Relaxed surfaces of ZrBi2 (I4/mcm)

Miller indices refer to the conventional cell with roughly a = 7.1 Å, c = 6.4 Å. A slab's termination, or an adsorbate's site, needn't be the most stable one. Unless it was free, the lattice is the bulk crystal's, which may come from another functional.

A (112) slab (16 Bi and 8 Zr atoms), relaxed in r2SCAN:
24
Lattice="5.9454 0 0 0 10.0809 0 0 0 24.6422" pbc="T T F"
Bi 1.473 2.52 7.481
Bi 5.384 6.006 8.077
Bi 5.384 9.115 8.077
Zr 2.517 5.146 8.41
Zr 2.517 9.975 8.41
Bi 4.304 2.52 8.9
Bi 2.562 7.561 10.214
Zr 4.242 0.037 10.962
Bi 1.253 0.987 11.016
Bi 1.253 4.054 11.016
Zr 4.242 5.004 10.962
Bi 5.847 7.561 11.77
Bi 4.185 2.52 12.873
Bi 2.834 6.027 13.626
Bi 2.834 9.094 13.626
Zr 5.791 5.077 13.68
Zr 5.791 10.044 13.68
Bi 1.525 2.52 14.428
Bi 5.729 7.561 15.742
Zr 1.57 0.106 16.232
Zr 1.57 4.935 16.232
Bi 4.649 0.965 16.565
Bi 4.649 4.075 16.565
Bi 2.614 7.561 17.162

A (112) slab with F added as an adsorbate (32 Bi, 1 F and 16 Zr atoms), relaxed in r2SCAN with the first 24 atoms held:
49
Lattice="5.9454 10.0809 0 -5.9454 10.0809 0 0 0 24.6422" pbc="T T F"
Bi 1.473 2.52 6.231
Bi 1.473 12.601 6.231
Bi -0.562 6.006 6.827
Bi -0.562 9.115 6.827
Bi -0.562 16.087 6.827
Bi -0.562 19.196 6.827
Zr 2.517 5.146 7.16
Zr -3.428 9.975 7.16
Zr 2.517 9.975 7.16
Zr 2.517 15.227 7.16
Bi -1.641 12.601 7.65
Bi 4.304 12.601 7.65
Bi -3.383 7.561 8.964
Bi 2.562 7.561 8.964
Zr -1.703 5.004 9.712
Zr -1.703 10.118 9.712
Zr 4.242 10.118 9.712
Zr -1.703 15.084 9.712
Bi 1.253 4.054 9.766
Bi -4.692 11.067 9.766
Bi 1.253 11.067 9.766
Bi 1.253 14.135 9.766
Bi -0.098 7.561 10.52
Bi -0.098 17.642 10.52
Bi -1.751 12.603 11.625
Bi 4.173 12.575 11.634
Zr -0.149 5.072 12.423
Bi -3.106 6.037 12.377
Bi 2.838 6.011 12.384
Bi -3.112 9.105 12.366
Bi 2.816 9.079 12.369
Zr -0.161 10.036 12.421
Zr 5.814 10.029 12.439
Zr -0.155 15.184 12.431
Bi -4.407 12.579 13.197
Bi 1.481 12.578 13.182
Bi -0.22 7.532 14.467
Bi -0.175 17.657 14.561
Bi 4.312 11.174 14.883
Zr 1.573 4.925 14.977
Zr 1.454 10.144 15.005
Zr 1.572 15.049 14.975
Zr -4.322 10.236 15.189
Bi -1.316 4.126 15.317
Bi -1.341 11.057 15.284
Bi -1.294 14.178 15.317
Bi -3.209 7.537 15.885
Bi 2.631 7.559 15.886
F -4.914 10.854 16.901

A (112) slab (32 Bi and 16 Zr atoms), relaxed in r2SCAN with the first 24 atoms held:
48
Lattice="5.9454 10.0809 0 -5.9454 10.0809 0 0 0 24.6422" pbc="T T F"
Bi 1.473 2.52 6.231
Bi 1.473 12.601 6.231
Bi -0.562 6.006 6.827
Bi -0.562 9.115 6.827
Bi -0.562 16.087 6.827
Bi -0.562 19.196 6.827
Zr 2.517 5.146 7.16
Zr -3.428 9.975 7.16
Zr 2.517 9.975 7.16
Zr 2.517 15.227 7.16
Bi -1.641 12.601 7.65
Bi 4.304 12.601 7.65
Bi -3.383 7.561 8.964
Bi 2.562 7.561 8.964
Zr -1.703 5.004 9.712
Zr -1.703 10.118 9.712
Zr 4.242 10.118 9.712
Zr -1.703 15.084 9.712
Bi 1.253 4.054 9.766
Bi -4.692 11.067 9.766
Bi 1.253 11.067 9.766
Bi 1.253 14.135 9.766
Bi -0.098 7.561 10.52
Bi -0.098 17.642 10.52
Bi -1.761 12.601 11.622
Bi 4.184 12.601 11.621
Zr -0.153 5.076 12.432
Bi -3.11 6.026 12.375
Bi 2.835 6.026 12.379
Bi -3.11 9.096 12.379
Bi 2.835 9.095 12.375
Zr -0.154 10.046 12.43
Zr 5.792 10.046 12.432
Zr -0.154 15.157 12.43
Bi -4.421 12.601 13.18
Bi 1.525 12.601 13.181
Bi -0.212 7.559 14.491
Bi -0.212 17.643 14.491
Zr 1.57 4.937 14.983
Zr -4.376 10.185 14.983
Zr 1.571 10.184 14.982
Zr 1.571 15.019 14.982
Bi -1.294 4.074 15.32
Bi -1.292 11.047 15.32
Bi 4.651 11.047 15.32
Bi -1.292 14.155 15.32
Bi -3.304 7.563 15.889
Bi 2.642 7.558 15.889
